Relaxed structures from a DFT study of an O vacancy holding one H in amorphous In-Ga-Zn oxide (In:Ga:Zn = 1:1:4)

They can include metastable forms and reference structures, such as a clean host or a free molecule. Learned potentials proposed many of the starting structures, and made any amorphous part.

A periodic cell (Ga12HIn12O83Zn48, charge -1), relaxed in HSE06:
156
Lattice="12.4251 0 0 0 12.4251 0 0 0 12.4251" pbc="T T T"
Zn 5.867 1.439 0.154
H 6.058 3.076 0.16
Zn 3.658 4.697 0.308
Zn 6.008 9.411 0.253
O 4.179 0.553 0.387
O 9.712 10.21 0.429
Zn 10.674 3.31 0.533
O 2.284 10.776 0.648
O 1.985 3.643 0.833
Ga 10.525 8.599 0.785
Zn 7.356 3.948 0.887
O 11.13 5.189 0.982
In 0.788 5.606 1.02
O 2.681 6.389 1
Ga 1.092 12.26 0.982
O 4.417 8.483 1.086
O 12.324 8.644 1.176
Zn 7.569 6.9 1.299
O 11.657 12.096 1.254
O 8.798 0.436 1.604
O 5.031 4.958 1.603
O 9.491 7.392 1.685
Zn 8.477 10.907 1.78
O 6.824 10.036 1.892
O 10.677 2.426 2.172
Zn 3.474 9.877 2.176
O 1.62 0.866 2.321
Ga 10.504 0.633 2.426
Zn 4.714 0.674 2.365
Ga 2.031 2.633 2.407
In 4.2 6.816 2.485
O 8.061 4.478 2.605
Zn 10.705 6.133 2.671
Zn 7.187 1.038 2.769
O 0.336 6.453 2.944
O 6.414 6.951 2.889
O 3.732 2.344 3.137
Zn 4.747 3.981 3.172
In 0.667 8.552 3.24
O 3.915 11.498 3.199
Zn 9.365 3.339 3.334
Zn 6.687 8.802 3.308
O 2.825 8.442 3.403
O 0.792 10.636 3.519
O 9.503 11.054 3.453
O 1.042 3.602 3.569
Zn 2.071 12.006 3.986
Zn 7.237 5.456 4.066
O 3.477 5.603 4.089
O 11.179 0.61 4.153
Zn 1.481 5.385 4.229
O 8.077 1.843 4.295
O 11.269 8.836 4.257
O 9.838 6.18 4.364
Zn 12.359 2.387 4.613
In 11.433 10.95 4.606
Zn 5.106 11.121 4.679
O 10.585 3.324 4.85
O 5.838 4.04 4.752
O 8.174 8.739 4.787
O 5.386 9.138 4.786
Ga 8.449 10.631 4.875
Ga 9.87 7.899 4.978
O 1.613 1.096 5.123
Zn 3.232 2.128 5.062
Zn 9.743 1.52 5.245
O 6.916 11.56 5.289
Zn 6.552 2.311 5.491
In 3.394 8.732 5.47
Zn 10.873 5.075 5.598
O 0.342 5.783 5.911
O 3.275 10.89 5.915
O 4.841 1.404 6.029
In 4.555 5.144 5.986
O 7.109 6.074 5.992
O 1.418 8.664 6.064
O 2.93 3.761 6.246
In 6.507 8.016 6.238
O 9.708 10.645 6.2
O 4.488 7.174 6.455
O 12.41 11.556 6.464
Zn 0.005 7.603 6.732
O 0.166 2.873 6.782
O 10.407 7.801 6.767
Zn 1.491 10.396 6.916
O 10.235 1.208 7.035
In 0.867 0.968 7.123
O 7.367 2.956 7.219
Zn 7.017 11.419 7.207
Zn 4.085 12.171 7.166
In 1.331 4.588 7.341
Zn 7.937 4.872 7.269
O 9.871 4.936 7.329
Zn 4.107 2.542 7.528
O 7.197 9.452 7.534
Zn 10.716 11.819 7.467
Zn 9.209 9.165 7.713
Zn 10.943 3.267 7.772
O 2.791 1.028 7.931
Zn 8.652 1.766 8.006
O 4.731 4.412 8.056
O 3.91 9.186 8.307
Zn 4.013 7.238 8.404
O 5.467 11.557 8.409
O 8.024 0.023 8.608
O 2.459 6.015 8.642
O 12.217 4.709 8.743
In 10.417 6.461 8.67
Zn 6.233 3.426 8.84
O 12.178 7.691 8.83
O 1.095 10.474 8.863
O 10.252 10.517 8.912
O 12.408 0.632 9.087
O 8.853 7.736 9.128
O 5.154 1.925 9.311
O 9.817 2.644 9.308
In 5.792 9.611 9.304
O 5.711 7.513 9.363
Zn 11.869 9.513 9.418
O 7.412 4.786 9.467
Zn 2.77 9.812 9.63
Zn 6.262 0.403 9.669
Zn 3.532 4.676 9.688
Zn 3.327 1.362 9.825
Zn 1.247 6.962 9.895
Ga 8.922 11.447 9.859
Zn 11.15 1.584 10.192
Ga 0.952 11.93 10.175
O 2.651 3.083 10.344
O 2.866 11.857 10.323
Zn 8.85 3.909 10.449
O 7.78 10.124 10.355
Ga 11.986 4.626 10.54
O 10.268 5.319 10.49
In 6.453 6.206 10.747
Ga 8.58 8.505 10.783
O 2.181 8.425 10.944
O 9.97 0.071 11.049
O 4.386 5.729 11.182
O 12.29 10.586 11.181
O 0.739 5.748 11.343
O 4.904 10.22 11.275
O 7.006 0.478 11.405
O 11.905 2.994 11.394
O 10.203 7.964 11.497
Zn 1.411 2.553 11.695
O 0.968 0.638 11.751
O 7.164 7.985 11.922
Ga 3.723 11.465 11.93
Zn 3.527 7.477 12.005
Zn 8.604 1.134 12.195
O 8.882 3.022 12.193
Zn 9.774 6.106 12.221
Ga 10.931 11.367 12.174
O 7.804 5.551 12.278
Zn 1.075 9.326 12.259

A periodic cell (Ga12In12O84Zn48), relaxed in r2SCAN:
156
Lattice="12.4251 0 0 0 12.4251 0 0 0 12.4251" pbc="T T T"
Zn 3.804 4.32 0.106
O 4.029 0.576 0.295
Zn 5.699 1.598 0.271
Zn 5.954 9.382 0.296
Zn 10.679 3.312 0.537
O 9.729 10.175 0.459
O 2.287 10.746 0.645
O 5.48 3.539 0.82
Zn 7.442 3.975 0.825
Ga 10.567 8.569 0.8
O 1.926 3.563 0.871
O 11.186 5.172 0.991
O 3 6.015 1.048
Ga 1.131 12.245 1.006
In 0.918 5.502 1.078
O 4.34 8.456 1.098
Zn 7.581 6.961 1.243
O 12.353 8.643 1.208
O 11.703 12.08 1.282
O 8.895 0.328 1.586
O 9.503 7.359 1.686
Zn 8.498 10.779 1.825
O 6.841 9.902 1.935
O 10.655 2.444 2.185
Zn 3.416 9.884 2.152
Zn 4.062 0.64 2.292
O 1.789 0.834 2.317
O 5.977 1.28 2.27
Ga 10.586 0.651 2.423
Ga 1.968 2.67 2.486
O 8.025 4.393 2.626
In 4.076 6.914 2.628
Zn 10.755 6.09 2.674
Zn 5.454 3.166 2.812
O 6.292 6.8 2.767
O 0.39 6.451 2.929
Zn 7.61 0.801 3.001
O 3.66 2.451 3.189
In 0.627 8.561 3.297
Zn 6.652 8.654 3.349
O 3.862 11.411 3.27
Zn 9.389 3.364 3.403
O 2.775 8.502 3.422
O 9.389 11.056 3.537
O 0.941 3.643 3.605
O 0.742 10.649 3.564
Zn 7.184 5.382 4.046
O 11.193 0.598 4.169
O 3.373 5.818 4.234
O 11.186 8.822 4.236
Zn 2.074 11.848 4.25
Zn 1.455 5.402 4.294
O 9.857 6.118 4.357
O 8.144 1.835 4.469
O 5.826 3.918 4.573
Zn 12.381 2.382 4.705
In 11.368 10.934 4.651
Zn 5.099 11.047 4.684
O 8.125 8.639 4.823
O 5.365 9.058 4.81
O 10.598 3.303 4.896
Ga 9.847 7.832 4.994
Ga 8.388 10.532 4.96
Zn 3.246 2.143 5.066
O 1.625 1.084 5.161
Zn 9.817 1.497 5.341
O 6.877 11.548 5.284
In 3.367 8.661 5.527
Zn 6.54 2.273 5.551
Zn 10.888 5.048 5.637
In 4.586 5.094 5.864
O 3.206 10.889 5.949
O 0.316 5.782 5.954
O 7.017 5.973 5.961
O 1.357 8.644 6.041
O 4.829 1.372 6.053
O 2.939 3.752 6.236
O 9.69 10.617 6.251
In 6.473 7.949 6.36
O 4.48 7.12 6.502
O 12.411 11.529 6.49
O 0.174 2.867 6.796
Zn 12.403 7.587 6.786
O 10.38 7.768 6.792
Zn 1.455 10.339 6.976
O 10.3 1.168 7.12
In 0.868 0.952 7.169
O 7.38 2.929 7.231
Zn 7.948 4.835 7.249
Zn 6.976 11.477 7.219
Zn 4.043 12.182 7.206
In 1.362 4.586 7.356
O 9.88 4.91 7.359
Zn 4.113 2.546 7.542
O 7.204 9.497 7.524
Zn 10.756 11.775 7.538
Zn 9.199 9.153 7.732
Zn 10.979 3.26 7.84
O 2.782 1.08 8.029
Zn 8.675 1.756 8.021
O 4.771 4.41 8.022
O 3.897 9.152 8.302
Zn 4.027 7.189 8.428
O 5.444 11.579 8.443
O 8.004 0.033 8.645
O 2.478 5.983 8.692
In 10.388 6.445 8.71
O 12.271 4.64 8.799
Zn 6.259 3.422 8.857
O 12.183 7.639 8.868
O 1.072 10.383 8.905
O 10.263 10.469 8.949
O 12.383 0.57 9.111
O 5.803 7.507 9.217
O 8.821 7.738 9.165
O 5.157 1.937 9.277
O 9.827 2.623 9.343
In 5.797 9.622 9.308
O 7.476 4.779 9.421
Zn 11.844 9.437 9.51
Zn 6.251 0.419 9.725
Zn 3.624 4.664 9.666
Zn 2.763 9.733 9.654
Zn 3.382 1.379 9.93
Zn 1.271 6.936 9.932
Ga 8.947 11.442 9.853
Zn 11.155 1.556 10.223
Ga 0.953 11.876 10.188
O 2.864 11.812 10.281
O 7.778 10.161 10.4
Zn 8.869 3.893 10.46
O 10.305 5.294 10.523
Ga 12.035 4.621 10.599
O 2.935 3.135 10.698
In 6.536 6.238 10.666
Ga 8.602 8.545 10.822
O 2.232 8.35 11.01
O 9.947 0.064 11.088
O 4.503 5.721 11.162
O 12.285 10.547 11.216
O 4.926 10.198 11.283
O 11.924 2.965 11.418
O 0.811 5.732 11.405
O 6.864 0.73 11.477
O 10.244 7.972 11.487
Zn 1.421 2.486 11.736
O 0.957 0.598 11.754
O 7.151 8.009 11.921
Ga 3.714 11.434 11.889
Zn 3.57 7.308 12.04
Zn 8.547 1.102 12.237
O 8.857 3.004 12.214
O 7.866 5.584 12.243
Zn 9.833 6.107 12.241
Ga 10.934 11.36 12.207
Zn 1.098 9.285 12.274

A periodic cell (Ga12HIn12O83Zn48, charge +1), relaxed in r2SCAN:
156
Lattice="12.4251 0 0 0 12.4251 0 0 0 12.4251" pbc="T T T"
H 4.837 3.378 0.066
Zn 5.889 9.336 0.301
O 9.654 10.139 0.448
O 4.308 0.44 0.466
Zn 10.723 3.204 0.631
O 2.279 10.746 0.697
Ga 10.5 8.539 0.831
O 1.749 3.574 0.874
Zn 7.723 3.93 0.995
O 2.969 5.962 0.983
O 11.056 5.133 1.057
In 0.794 5.582 1.115
O 4.29 8.421 1.096
Ga 1.007 12.151 1.131
Zn 7.434 6.998 1.186
O 12.298 8.582 1.216
O 11.587 12.017 1.341
O 8.669 0.259 1.475
O 6.468 2.531 1.709
O 9.325 7.41 1.68
Zn 8.368 10.749 1.785
O 6.774 9.79 1.964
O 10.385 2.237 2.211
Zn 3.423 9.867 2.184
Zn 3.796 0.587 2.284
O 1.778 0.863 2.28
Ga 10.373 0.411 2.543
Ga 1.927 2.696 2.472
Zn 7.669 1.366 2.646
Zn 10.12 5.862 2.609
In 4.036 6.864 2.599
O 8.373 4.672 2.709
O 6.259 6.76 2.783
Zn 5.339 3.32 3.037
O 0.616 6.458 2.972
O 3.693 2.392 3.128
In 0.657 8.528 3.277
O 3.946 11.4 3.307
O 9.518 11.166 3.388
Zn 9.462 3.342 3.528
O 2.837 8.48 3.465
Zn 6.687 8.575 3.461
O 0.848 10.662 3.481
O 0.985 3.574 3.711
Zn 7.283 5.492 4.122
O 3.479 5.607 4.131
O 11.225 0.591 4.227
O 11.266 8.88 4.242
Zn 1.517 5.367 4.322
O 8.124 1.857 4.4
Zn 2.154 11.734 4.418
O 9.863 6.183 4.452
Zn 5.28 11.011 4.603
O 5.956 3.991 4.665
O 8.233 8.753 4.74
In 11.52 10.944 4.687
Zn 12.389 2.302 4.758
Ga 8.505 10.624 4.847
O 5.438 9.066 4.944
O 10.637 3.285 5.003
Ga 9.908 7.916 4.997
Zn 3.184 2.158 5.07
O 1.643 1.026 5.181
O 6.987 11.602 5.243
Zn 9.794 1.453 5.344
In 3.395 8.714 5.539
Zn 6.572 2.248 5.584
Zn 10.938 5.086 5.643
In 4.604 5.115 5.895
O 4.833 1.403 5.997
O 0.361 5.787 5.971
O 7.03 6.035 6.029
O 3.184 10.882 5.995
O 1.393 8.669 6.093
O 2.95 3.756 6.242
O 9.779 10.666 6.162
O 4.395 7.116 6.506
In 6.411 7.922 6.617
O 0.054 11.498 6.559
O 0.206 2.845 6.848
Zn 0.017 7.593 6.804
O 10.43 7.817 6.798
O 10.306 1.155 7.119
Zn 1.512 10.306 7.114
In 0.882 0.932 7.219
O 7.398 2.927 7.236
Zn 7.017 11.472 7.168
Zn 4.073 12.197 7.16
Zn 7.973 4.848 7.266
In 1.355 4.578 7.385
O 9.896 4.932 7.358
Zn 4.117 2.557 7.513
O 7.272 9.547 7.549
Zn 10.768 11.768 7.519
Zn 9.236 9.156 7.702
Zn 10.979 3.275 7.823
O 2.809 1.066 7.994
Zn 8.689 1.75 8.027
O 4.788 4.434 8.01
Zn 3.966 7.217 8.442
O 3.904 9.177 8.38
O 5.463 11.588 8.386
O 8.007 0.027 8.62
O 2.441 6 8.698
In 10.407 6.453 8.718
Zn 6.26 3.422 8.848
O 12.249 4.669 8.821
O 12.184 7.662 8.89
O 10.27 10.466 8.925
O 5.879 7.5 8.998
O 1.12 10.4 9.019
O 0.001 0.592 9.177
O 8.829 7.744 9.152
O 5.09 1.988 9.266
O 9.833 2.629 9.324
In 5.822 9.65 9.317
O 7.48 4.772 9.414
Zn 11.858 9.455 9.528
Zn 6.221 0.456 9.63
Zn 3.602 4.661 9.601
Zn 2.806 9.736 9.776
Ga 8.94 11.424 9.818
Zn 3.303 1.428 9.881
Zn 1.23 6.919 9.967
Zn 11.119 1.54 10.222
Ga 0.947 11.883 10.282
O 7.763 10.17 10.419
O 2.874 11.924 10.376
Zn 8.861 3.87 10.455
O 10.266 5.289 10.525
O 2.736 3.172 10.611
Ga 11.989 4.597 10.618
In 6.495 6.234 10.581
Ga 8.585 8.537 10.807
O 4.451 5.796 11.046
O 2.178 8.343 11.049
O 9.912 0.043 11.072
O 6.8 0.943 11.343
O 4.857 10.155 11.272
O 12.239 10.534 11.26
O 11.864 2.943 11.441
O 0.732 5.733 11.446
O 10.181 7.917 11.524
Zn 1.32 2.423 11.757
O 7.063 7.974 11.814
O 0.9 0.544 11.873
Ga 3.716 11.443 11.949
Zn 3.53 7.304 12.031
Zn 8.494 1.109 12.138
O 8.939 2.987 12.192
Zn 9.732 6.064 12.223
Ga 10.861 11.335 12.222
Zn 3.497 4.333 12.345
O 7.727 5.517 12.302
Zn 1.046 9.275 12.308
Zn 5.542 1.863 12.409

A periodic cell (Ga12HIn12O83Zn48, charge +1), relaxed in HSE06:
156
Lattice="12.4251 0 0 0 12.4251 0 0 0 12.4251" pbc="T T T"
Zn 5.552 1.848 0.005
H 4.86 3.393 0.098
Zn 5.879 9.326 0.3
O 9.664 10.148 0.443
O 4.309 0.433 0.474
Zn 10.71 3.21 0.641
O 2.273 10.761 0.693
Ga 10.491 8.546 0.814
O 1.746 3.578 0.884
Zn 7.731 3.94 1.002
O 2.974 5.955 0.989
O 11.058 5.134 1.056
In 0.796 5.568 1.109
O 4.275 8.424 1.103
Ga 1.008 12.173 1.103
Zn 7.43 7.003 1.178
O 12.281 8.607 1.209
O 11.593 12.034 1.328
O 8.666 0.254 1.469
O 6.477 2.538 1.722
O 9.322 7.416 1.66
Zn 8.373 10.746 1.779
O 6.79 9.766 1.951
O 10.349 2.228 2.214
Zn 3.406 9.871 2.193
Zn 3.78 0.577 2.287
O 1.774 0.872 2.261
Ga 10.374 0.404 2.541
Ga 1.93 2.696 2.474
Zn 7.683 1.365 2.644
Zn 10.1 5.876 2.597
In 4.019 6.872 2.597
O 8.371 4.682 2.727
O 6.238 6.764 2.771
O 0.64 6.475 2.939
Zn 5.332 3.315 3.038
O 3.688 2.387 3.129
In 0.642 8.536 3.248
O 3.951 11.397 3.311
O 9.518 11.178 3.382
Zn 9.45 3.339 3.543
O 2.82 8.479 3.467
Zn 6.691 8.572 3.467
O 0.853 10.649 3.506
O 0.991 3.573 3.708
Zn 7.243 5.503 4.116
O 3.469 5.64 4.14
O 11.228 0.584 4.22
Zn 1.505 5.377 4.31
O 11.289 8.892 4.257
O 8.119 1.857 4.403
O 9.913 6.205 4.442
Zn 2.165 11.719 4.437
Zn 5.265 10.983 4.631
O 5.926 4.007 4.671
O 8.259 8.762 4.71
In 11.532 10.95 4.691
Zn 12.393 2.311 4.765
Ga 8.513 10.623 4.836
O 10.64 3.288 5.007
Ga 9.923 7.929 4.995
O 5.433 9.036 4.951
Zn 3.183 2.157 5.074
O 1.649 1.019 5.186
O 6.986 11.574 5.247
Zn 9.807 1.453 5.335
In 3.392 8.692 5.527
Zn 6.575 2.272 5.593
Zn 10.935 5.092 5.645
In 4.567 5.112 5.895
O 4.835 1.413 6
O 0.369 5.782 5.975
O 7.055 6.051 6.03
O 3.22 10.865 5.997
O 1.428 8.654 6.146
O 9.789 10.67 6.143
O 2.935 3.759 6.248
O 4.392 7.106 6.51
In 6.393 7.9 6.638
O 0.071 11.502 6.558
Zn 0.021 7.588 6.803
O 10.437 7.822 6.793
O 0.21 2.839 6.852
O 10.297 1.151 7.114
Zn 1.527 10.306 7.12
In 0.885 0.935 7.217
O 7.413 2.935 7.242
Zn 7.028 11.443 7.175
Zn 4.08 12.201 7.172
Zn 7.985 4.857 7.272
In 1.346 4.577 7.383
O 9.91 4.947 7.37
Zn 4.114 2.552 7.51
O 7.268 9.518 7.541
Zn 10.771 11.766 7.502
Zn 9.236 9.149 7.697
Zn 10.985 3.28 7.828
O 2.803 1.062 7.99
Zn 8.697 1.743 8.036
O 4.774 4.428 8
Zn 3.962 7.215 8.443
O 3.91 9.168 8.416
O 5.473 11.57 8.387
O 8.01 0.02 8.621
O 2.436 5.989 8.698
In 10.408 6.463 8.721
Zn 6.253 3.427 8.824
O 12.27 4.647 8.831
O 12.174 7.656 8.898
O 10.266 10.468 8.915
O 5.885 7.496 9.001
O 1.125 10.404 9.026
O 8.835 7.737 9.145
O 0.009 0.599 9.171
O 5.094 1.981 9.256
O 9.839 2.63 9.325
In 5.817 9.64 9.318
O 7.465 4.769 9.431
Zn 11.861 9.464 9.518
Zn 6.227 0.455 9.623
Zn 3.599 4.662 9.604
Zn 2.801 9.734 9.795
Ga 8.941 11.417 9.815
Zn 3.309 1.429 9.873
Zn 1.223 6.907 9.967
Zn 11.125 1.539 10.224
Ga 0.948 11.889 10.273
O 7.763 10.16 10.401
O 2.871 11.928 10.385
Zn 8.868 3.876 10.453
O 10.271 5.297 10.516
O 2.749 3.167 10.623
Ga 11.982 4.595 10.62
In 6.486 6.227 10.582
Ga 8.57 8.527 10.79
O 4.455 5.798 11.042
O 9.911 0.036 11.065
O 2.166 8.334 11.057
O 6.799 0.941 11.341
O 4.854 10.161 11.275
O 12.238 10.547 11.256
O 11.859 2.948 11.447
O 0.723 5.725 11.453
O 10.161 7.924 11.517
Zn 1.315 2.442 11.757
O 7.05 7.966 11.794
O 0.9 0.557 11.856
Ga 3.717 11.447 11.949
Zn 3.521 7.298 12.039
Zn 8.492 1.109 12.134
O 8.934 2.991 12.192
Zn 9.732 6.068 12.217
Ga 10.863 11.342 12.22
Zn 3.504 4.329 12.347
O 7.725 5.524 12.302
Zn 1.04 9.292 12.303

A periodic cell (Ga12HIn12O83Zn48, charge +1), relaxed in r2SCAN:
156
Lattice="12.4251 0 0 0 12.4251 0 0 0 12.4251" pbc="T T T"
Zn 5.98 9.404 0.347
O 4.425 0.336 0.379
O 9.66 10.164 0.455
Zn 10.807 3.232 0.601
Zn 3.894 4.688 0.67
O 2.276 10.733 0.692
O 1.896 3.684 0.877
Ga 10.497 8.559 0.908
Zn 7.814 3.917 0.968
O 11.06 5.167 1.077
In 0.789 5.661 1.127
O 2.808 6.33 1.111
Ga 1.043 12.185 1.071
O 6.501 2.309 1.217
Zn 7.541 6.928 1.25
O 4.385 8.535 1.153
O 12.311 8.576 1.252
O 11.633 12.026 1.328
H 5.697 2.815 1.493
O 8.707 0.358 1.556
Zn 8.411 10.835 1.785
O 9.343 7.509 1.871
O 6.714 10.068 2.121
Zn 3.876 0.66 2.184
O 1.842 0.876 2.219
O 10.527 2.272 2.185
Zn 3.364 9.909 2.215
Ga 1.959 2.709 2.439
Ga 10.441 0.447 2.533
Zn 7.596 1.463 2.652
O 8.392 4.616 2.684
Zn 10.234 5.931 2.663
In 4.099 7.026 2.679
O 6.338 6.777 2.829
Zn 4.645 4.142 2.99
O 3.727 2.391 3.128
O 0.496 6.439 3.05
Zn 6.852 8.566 3.334
O 3.967 11.47 3.25
In 0.676 8.514 3.354
O 9.602 11.123 3.372
Zn 9.59 3.377 3.479
O 2.846 8.532 3.548
O 0.863 10.658 3.52
O 1.016 3.559 3.701
Zn 7.24 5.347 4.091
O 3.535 5.556 4.076
Zn 5.554 10.914 4.106
O 11.228 0.608 4.229
Zn 1.503 5.352 4.338
O 11.28 8.88 4.311
O 8.09 1.925 4.377
Zn 2.198 11.756 4.39
O 9.876 6.153 4.499
O 5.827 3.971 4.568
In 11.539 10.963 4.709
Zn 0.011 2.299 4.786
O 8.243 8.701 4.78
O 5.431 9.035 4.773
Ga 8.589 10.594 4.819
Zn 3.229 2.156 5.015
O 10.681 3.278 5.005
Ga 9.949 7.883 5.054
O 7.039 11.529 5.139
O 1.674 1.037 5.202
Zn 9.774 1.475 5.309
Zn 6.51 2.323 5.534
Zn 10.946 5.065 5.701
In 3.448 8.814 5.665
O 4.821 1.454 6.048
In 4.67 5.111 5.968
O 0.372 5.771 6.016
O 6.996 5.92 6.037
O 3.067 10.907 6.02
O 1.398 8.637 6.09
O 2.945 3.836 6.185
O 9.773 10.643 6.195
In 6.53 7.933 6.275
O 4.494 7.122 6.507
O 12.409 11.549 6.585
Zn 0.033 7.582 6.849
O 0.261 2.837 6.887
O 10.42 7.802 6.861
Zn 4.128 12.186 7.015
O 10.295 1.191 7.082
Zn 1.405 10.312 7.062
Zn 7.04 11.332 7.066
In 0.944 0.918 7.245
O 7.276 2.868 7.316
In 1.387 4.586 7.447
Zn 7.912 4.789 7.387
O 9.845 4.872 7.381
Zn 3.933 2.608 7.471
O 7.222 9.403 7.525
Zn 10.682 11.789 7.578
Zn 10.982 3.217 7.804
Zn 9.208 9.144 7.83
O 2.925 1.038 8.003
Zn 8.671 1.725 8.002
O 4.689 4.241 8.178
O 3.908 9.144 8.249
O 5.476 11.532 8.275
Zn 3.999 7.177 8.448
O 8.063 12.352 8.464
In 10.432 6.415 8.707
O 12.219 4.714 8.795
O 2.495 5.971 8.791
O 12.186 7.68 8.917
Zn 6.166 3.273 8.981
O 1.076 10.396 8.976
O 10.182 10.506 9.013
O 0.049 0.591 9.162
O 8.828 7.655 9.211
O 9.839 2.566 9.325
In 5.812 9.576 9.293
Zn 6.326 0.357 9.438
O 5.684 7.462 9.386
O 7.39 4.697 9.486
Zn 11.8 9.497 9.496
Zn 2.786 9.73 9.629
Zn 3.387 1.324 9.897
Zn 3.538 4.633 9.89
Zn 1.25 6.965 9.984
Ga 8.775 11.515 9.989
O 5.335 1.877 10.108
Zn 11.201 1.552 10.226
O 2.587 3.019 10.313
O 7.739 10.04 10.336
O 2.891 11.81 10.342
Ga 0.968 11.872 10.275
Zn 8.887 3.854 10.402
O 10.285 5.25 10.513
Ga 12.034 4.605 10.598
In 6.48 6.164 10.754
Ga 8.583 8.481 10.849
O 2.243 8.393 11.018
O 10.07 0.043 11.075
O 7.363 0.245 11.127
O 4.934 10.132 11.272
O 12.303 10.511 11.268
O 11.942 2.964 11.442
O 4.468 5.629 11.378
O 0.701 5.79 11.449
O 10.176 7.898 11.617
O 0.988 0.586 11.834
Zn 1.448 2.511 11.762
Ga 3.707 11.325 11.928
Zn 5.886 1.226 11.961
O 7.133 7.982 11.998
Zn 3.576 7.418 12.072
Zn 8.732 1.108 12.164
O 8.999 2.981 12.164
Zn 9.814 6.045 12.197
Ga 10.927 11.297 12.217
O 7.827 5.511 12.318
Zn 1.056 9.225 12.311

A periodic cell (Ga12HIn12O83Zn48, charge +1), relaxed in HSE06:
156
Lattice="12.4251 0 0 0 12.4251 0 0 0 12.4251" pbc="T T T"
Zn 5.969 9.399 0.346
O 4.429 0.329 0.383
O 9.667 10.174 0.451
Zn 10.798 3.246 0.609
Zn 3.938 4.694 0.652
O 2.274 10.746 0.692
O 1.856 3.683 0.895
Ga 10.482 8.566 0.899
Zn 7.807 3.93 0.961
O 11.058 5.178 1.076
In 0.799 5.642 1.121
O 2.82 6.312 1.099
Ga 1.044 12.202 1.051
O 6.508 2.311 1.215
Zn 7.519 6.936 1.227
O 4.37 8.537 1.158
O 12.289 8.606 1.252
O 11.64 12.033 1.323
H 5.709 2.817 1.48
O 8.715 0.352 1.56
Zn 8.418 10.831 1.785
O 9.317 7.526 1.852
O 6.727 10.049 2.108
Zn 3.863 0.654 2.185
O 1.838 0.884 2.203
O 10.513 2.265 2.185
Zn 3.36 9.914 2.222
Ga 1.958 2.71 2.445
Ga 10.447 0.442 2.532
Zn 7.6 1.451 2.646
Zn 10.159 5.931 2.637
O 8.39 4.616 2.691
In 4.076 7.025 2.668
O 6.317 6.785 2.812
Zn 4.639 4.139 3.006
O 0.552 6.457 3.019
O 3.718 2.386 3.132
In 0.659 8.521 3.323
Zn 6.849 8.565 3.341
O 3.972 11.47 3.258
O 9.605 11.12 3.372
Zn 9.575 3.354 3.488
O 2.833 8.528 3.545
O 0.864 10.644 3.55
O 1.032 3.551 3.72
Zn 7.207 5.359 4.079
O 3.542 5.573 4.08
Zn 5.545 10.907 4.136
O 11.226 0.598 4.226
Zn 1.501 5.357 4.33
O 11.297 8.883 4.326
O 8.085 1.922 4.372
Zn 2.202 11.744 4.412
O 9.902 6.17 4.486
O 5.815 3.985 4.595
In 11.544 10.962 4.717
Zn 0.012 2.303 4.798
O 8.251 8.701 4.776
O 5.428 9.026 4.78
Ga 8.596 10.587 4.814
Zn 3.223 2.16 5.018
O 10.679 3.277 5.009
Ga 9.957 7.89 5.054
O 7.047 11.512 5.148
O 1.678 1.03 5.215
Zn 9.781 1.47 5.306
Zn 6.512 2.337 5.547
In 3.439 8.8 5.642
Zn 10.937 5.07 5.693
O 4.819 1.457 6.05
In 4.652 5.122 5.971
O 0.374 5.767 6.015
O 6.999 5.938 6.036
O 3.092 10.888 6.026
O 1.429 8.623 6.142
O 2.941 3.849 6.197
O 9.786 10.645 6.179
In 6.521 7.932 6.277
O 4.491 7.128 6.503
O 0.001 11.551 6.585
Zn 0.036 7.575 6.847
O 0.268 2.831 6.898
O 10.423 7.802 6.857
Zn 4.129 12.189 7.031
O 10.286 1.187 7.081
Zn 1.423 10.311 7.071
Zn 7.054 11.316 7.08
In 0.948 0.92 7.248
O 7.29 2.871 7.322
In 1.378 4.591 7.44
Zn 7.915 4.797 7.387
O 9.853 4.885 7.385
Zn 3.932 2.609 7.46
O 7.223 9.384 7.521
Zn 10.689 11.785 7.566
Zn 10.984 3.221 7.802
Zn 9.209 9.134 7.833
O 2.92 1.042 8.007
Zn 8.678 1.72 8.017
O 4.693 4.238 8.169
O 3.915 9.143 8.293
O 5.485 11.517 8.276
Zn 4.003 7.181 8.445
O 8.067 12.352 8.476
In 10.434 6.419 8.704
O 12.233 4.709 8.798
O 2.494 5.966 8.783
O 12.176 7.674 8.921
Zn 6.168 3.277 8.973
O 1.082 10.399 8.985
O 10.182 10.505 9.007
O 0.057 0.594 9.158
O 8.838 7.648 9.209
O 9.852 2.57 9.325
In 5.809 9.564 9.294
O 5.706 7.456 9.371
Zn 6.33 0.331 9.452
O 7.39 4.692 9.496
Zn 11.805 9.501 9.494
Zn 2.783 9.73 9.656
Zn 3.392 1.329 9.898
Zn 3.537 4.633 9.879
Zn 1.244 6.952 9.983
Ga 8.781 11.508 9.989
O 5.345 1.865 10.094
Zn 11.208 1.549 10.23
O 2.607 3.018 10.339
O 7.739 10.037 10.32
Ga 0.969 11.876 10.27
Zn 8.9 3.858 10.403
O 2.885 11.816 10.356
O 10.291 5.259 10.501
Ga 12.029 4.604 10.596
In 6.48 6.16 10.739
Ga 8.569 8.475 10.837
O 2.226 8.384 11.028
O 10.069 0.038 11.074
O 7.362 0.236 11.141
O 4.925 10.132 11.271
O 12.302 10.522 11.267
O 11.934 2.971 11.443
O 4.482 5.638 11.357
O 0.689 5.784 11.453
O 10.156 7.908 11.615
O 0.98 0.594 11.823
Zn 1.439 2.526 11.764
Ga 3.707 11.328 11.931
Zn 5.882 1.226 11.957
O 7.115 7.977 11.972
Zn 3.57 7.416 12.072
Zn 8.734 1.104 12.167
O 8.995 2.981 12.166
Zn 9.819 6.052 12.184
Ga 10.931 11.303 12.219
O 7.826 5.519 12.306
Zn 1.047 9.242 12.312
